Relaxed structures: monolayer PtTe2 on Ru(10-10)

The learned potential PET-MAD placed the sheet on the contact. DFT then relaxed the sheet and the contact's outer planes.

The sheet on a slab of the contact (Pt7Ru64Te14), relaxed in r2SCAN+rVV10:
85
Lattice="0 6.8565 0 -13.8551 -3.4282 0 0 0 26.7884" pbc="T T F"
Ru -10.391 -2.571 7.011
Ru -3.464 -0.857 7.011
Ru -8.659 -0.429 7.011
Ru -1.732 1.286 7.011
Ru -6.928 1.714 7.011
Ru -12.123 2.143 7.011
Ru 0 3.428 7.011
Ru -5.196 3.857 7.011
Ru -12.989 -2.357 7.654
Ru -6.062 -0.643 7.654
Ru -11.257 -0.214 7.654
Ru -4.33 1.5 7.654
Ru -9.525 1.928 7.654
Ru -2.598 3.642 7.654
Ru -7.794 4.071 7.654
Ru -0.866 5.785 7.654
Ru -9.525 -1.5 9.17
Ru -2.598 0.214 9.17
Ru -7.794 0.643 9.17
Ru -12.989 1.071 9.17
Ru -0.866 2.357 9.17
Ru -6.062 2.785 9.17
Ru -11.257 3.214 9.17
Ru -4.33 4.928 9.17
Ru -6.928 -1.714 9.932
Ru -12.123 -1.286 9.932
Ru 0 0 9.932
Ru -5.196 0.428 9.932
Ru -10.391 0.857 9.932
Ru -3.464 2.571 9.932
Ru -8.659 3 9.932
Ru -1.732 4.714 9.932
Ru -10.391 -2.571 11.544
Ru -3.464 -0.857 11.544
Ru -8.659 -0.429 11.544
Ru -1.732 1.286 11.544
Ru -6.928 1.714 11.544
Ru -12.123 2.143 11.544
Ru 0 3.428 11.544
Ru -5.196 3.857 11.544
Ru -12.989 -2.357 12.288
Ru -6.062 -0.643 12.288
Ru -11.257 -0.214 12.288
Ru -4.33 1.5 12.288
Ru -9.525 1.928 12.288
Ru -2.598 3.642 12.288
Ru -7.794 4.071 12.288
Ru -0.866 5.785 12.288
Ru -9.533 -1.541 13.726
Ru -2.596 0.213 13.785
Ru -7.809 0.665 13.762
Ru -12.994 1.054 13.762
Ru -0.856 2.358 13.823
Ru -6.07 2.816 13.772
Ru -11.233 3.225 13.753
Ru -4.347 4.924 13.839
Ru -6.971 -1.689 14.53
Ru -12.067 -1.257 14.535
Ru -3.424 2.537 14.483
Ru -1.766 4.738 14.466
Ru -5.225 0.471 14.555
Ru -10.377 0.783 14.554
Ru -13.823 3.366 14.615
Ru -8.635 2.991 14.672
Te -9.094 -1.364 16.226
Te -6.896 1.817 16.24
Te -11.605 2.413 16.198
Te -0.016 2.095 16.364
Te -5.25 5.358 16.517
Te -1.655 5.39 16.903
Te -3.5 2.008 16.963
Pt -11.472 -0.124 17.261
Pt -9.544 3.316 17.613
Pt -7.409 -0.263 17.932
Pt -13.495 3.279 17.942
Pt -5.482 3.151 18.192
Pt -3.539 -0.266 18.315
Pt -1.543 3.198 18.367
Te -9.588 0.995 18.869
Te -11.478 -2.171 18.992
Te -13.1 0.884 19.264
Te -7.631 4.257 19.259
Te -5.645 0.82 19.591
Te -1.426 0.85 19.69
Te -3.589 4.321 19.728

The sheet on a slab of the contact (Pt7Ru80Te14), relaxed in r2SCAN+rVV10:
101
Lattice="0 6.8565 0 -13.8551 -3.4282 0 0 0 29.1102" pbc="T T F"
Ru -9.525 -1.5 7.013
Ru -2.598 0.214 7.013
Ru -7.794 0.643 7.013
Ru -12.989 1.071 7.013
Ru -0.866 2.357 7.013
Ru -6.062 2.785 7.013
Ru -11.257 3.214 7.013
Ru -4.33 4.928 7.013
Ru -6.928 -1.714 7.661
Ru -12.123 -1.286 7.661
Ru 0 0 7.661
Ru -5.196 0.428 7.661
Ru -10.391 0.857 7.661
Ru -3.464 2.571 7.661
Ru -8.659 3 7.661
Ru -1.732 4.714 7.661
Ru -10.391 -2.571 9.186
Ru -3.464 -0.857 9.186
Ru -8.659 -0.429 9.186
Ru -1.732 1.286 9.186
Ru -6.928 1.714 9.186
Ru -12.123 2.143 9.186
Ru 0 3.428 9.186
Ru -5.196 3.857 9.186
Ru -12.989 -2.357 9.941
Ru -6.062 -0.643 9.941
Ru -11.257 -0.214 9.941
Ru -4.33 1.5 9.941
Ru -9.525 1.928 9.941
Ru -2.598 3.642 9.941
Ru -7.794 4.071 9.941
Ru -0.866 5.785 9.941
Ru -9.525 -1.5 11.519
Ru -2.598 0.214 11.519
Ru -7.794 0.643 11.519
Ru -12.989 1.071 11.519
Ru -0.866 2.357 11.519
Ru -6.062 2.785 11.519
Ru -11.257 3.214 11.519
Ru -4.33 4.928 11.519
Ru -6.928 -1.714 12.274
Ru -12.123 -1.286 12.274
Ru 0 0 12.274
Ru -5.196 0.428 12.274
Ru -10.391 0.857 12.274
Ru -3.464 2.571 12.274
Ru -8.659 3 12.274
Ru -1.732 4.714 12.274
Ru -10.391 -2.571 13.839
Ru -3.464 -0.857 13.839
Ru -8.659 -0.429 13.839
Ru -1.732 1.286 13.839
Ru -6.928 1.714 13.839
Ru -12.123 2.143 13.839
Ru 0 3.428 13.839
Ru -5.196 3.857 13.839
Ru -12.989 -2.357 14.6
Ru -6.062 -0.643 14.6
Ru -11.257 -0.214 14.6
Ru -4.33 1.5 14.6
Ru -9.525 1.928 14.6
Ru -2.598 3.642 14.6
Ru -7.794 4.071 14.6
Ru -0.866 5.785 14.6
Ru -9.532 -1.539 16.031
Ru -2.595 0.214 16.094
Ru -7.807 0.666 16.072
Ru -12.993 1.046 16.072
Ru -0.853 2.356 16.134
Ru -6.072 2.818 16.082
Ru -11.233 3.226 16.062
Ru -4.344 4.927 16.149
Ru -6.976 -1.678 16.846
Ru -12.062 -1.274 16.85
Ru -3.427 2.541 16.794
Ru -1.758 4.734 16.784
Ru -5.221 0.47 16.868
Ru -10.374 0.786 16.872
Ru -13.812 3.367 16.929
Ru -8.645 2.995 16.978
Te -9.14 -1.34 18.538
Te -6.907 1.827 18.543
Te -11.616 2.412 18.513
Te -0.007 2.106 18.685
Te -5.267 5.36 18.842
Te -1.662 5.412 19.212
Te -3.509 2.018 19.272
Pt -11.491 -0.112 19.612
Pt -9.558 3.332 19.927
Pt -7.413 -0.26 20.22
Pt -13.505 3.292 20.269
Pt -5.495 3.157 20.502
Pt -3.552 -0.255 20.629
Pt -1.562 3.211 20.674
Te -9.577 1.01 21.188
Te -11.489 -2.173 21.33
Te -13.127 0.896 21.584
Te -7.645 4.272 21.567
Te -5.662 0.829 21.897
Te -1.446 0.869 22
Te -3.602 4.328 22.041
